Relaxed structures: R3m InSe(0001) on R-3m RbHoSe2(0001)

2 cells of InSe(0001) on 2 of RbHoSe2(0001), with [1-210] along [11-20]; the film is strained by +3.8% and +3.8% in the plane and −2.8% along its normal. The learned potential PET-MAD placed the film on the substrate, for up to three pairs of terminations. DFT then relaxed up to 6 Å on each side of the interface, with the rest of the substrate held and the rest of the film rigid, and the same atoms of each slab alone.

The interface (6 Ho, 12 In, 6 Rb and 24 Se atoms), relaxed in r2SCAN+rVV10:
48
Lattice="-2.0881 3.6167 0 -6.2643 -3.6167 0 0 0 60.48" pbc="T T F"
Rb -4.193 -0.014 6.527
Se -6.276 -1.213 8.649
Se -4.167 2.416 8.643
Ho -4.196 -2.423 10.218
Ho -2.076 1.21 10.209
Se -4.176 0 11.792
Se 0 0 11.792
Rb -6.264 -1.206 14.19
Rb -2.088 -1.206 14.19
Se -4.176 -2.411 16.587
Se -2.088 1.206 16.587
Ho -4.176 0 18.139
Ho 0 0 18.139
Se -6.264 -1.206 19.691
Se -2.088 -1.206 19.691
Rb -4.176 -2.411 22.088
Rb -2.088 1.206 22.088
Se -6.256 -3.61 24.46
Se -4.178 0.001 24.47
Ho -6.279 -1.211 26.031
Ho -2.068 -1.192 26.024
Se -4.185 -2.413 27.548
Se -2.072 1.217 27.553
Rb -4.169 0.009 29.689
Se -6.298 -1.217 32.367
Se -2.13 -1.221 32.425
In -4.237 -2.438 33.599
In -2.103 1.206 33.595
In -4.212 -2.423 36.396
In -2.121 1.195 36.398
Se -6.298 -1.216 37.56
Se -2.122 -1.216 37.56
Se -4.211 -0.004 40.597
Se -0.035 -0.004 40.597
In -6.3 -1.209 41.782
In -2.124 -1.209 41.782
In -6.297 -1.217 44.576
In -2.121 -1.217 44.576
Se -4.21 -0.011 45.758
Se -0.034 -0.011 45.758
Se -4.211 -2.415 48.795
Se -2.123 1.202 48.795
In -4.212 -0.004 49.98
In -0.036 -0.004 49.98
In -4.211 -0.015 52.782
In -0.034 -0.015 52.782
Se -4.211 -2.425 53.968
Se -2.123 1.192 53.968

The strained slab of R3m InSe(0001) alone (12 In and 12 Se atoms), relaxed in r2SCAN+rVV10:
24
Lattice="-2.0881 3.6167 0 -6.2643 -3.6167 0 0 0 35.84" pbc="T T F"
Se -6.286 -1.203 7.134
Se -2.109 -1.203 7.132
In -4.197 -2.407 8.32
In -2.111 1.208 8.32
In -4.203 -2.417 11.12
In -2.116 1.199 11.12
Se -6.292 -1.211 12.301
Se -2.116 -1.211 12.301
Se -4.205 0.001 15.338
Se -0.029 0.001 15.338
In -6.294 -1.204 16.523
In -2.118 -1.204 16.523
In -6.291 -1.212 19.316
In -2.115 -1.212 19.316
Se -4.204 -0.006 20.499
Se -0.028 -0.006 20.499
Se -4.205 -2.41 23.536
Se -2.117 1.207 23.536
In -4.206 0.002 24.721
In -0.029 0.002 24.721
In -4.204 -0.01 27.522
In -0.028 -0.01 27.522
Se -4.204 -2.42 28.708
Se -2.116 1.197 28.708
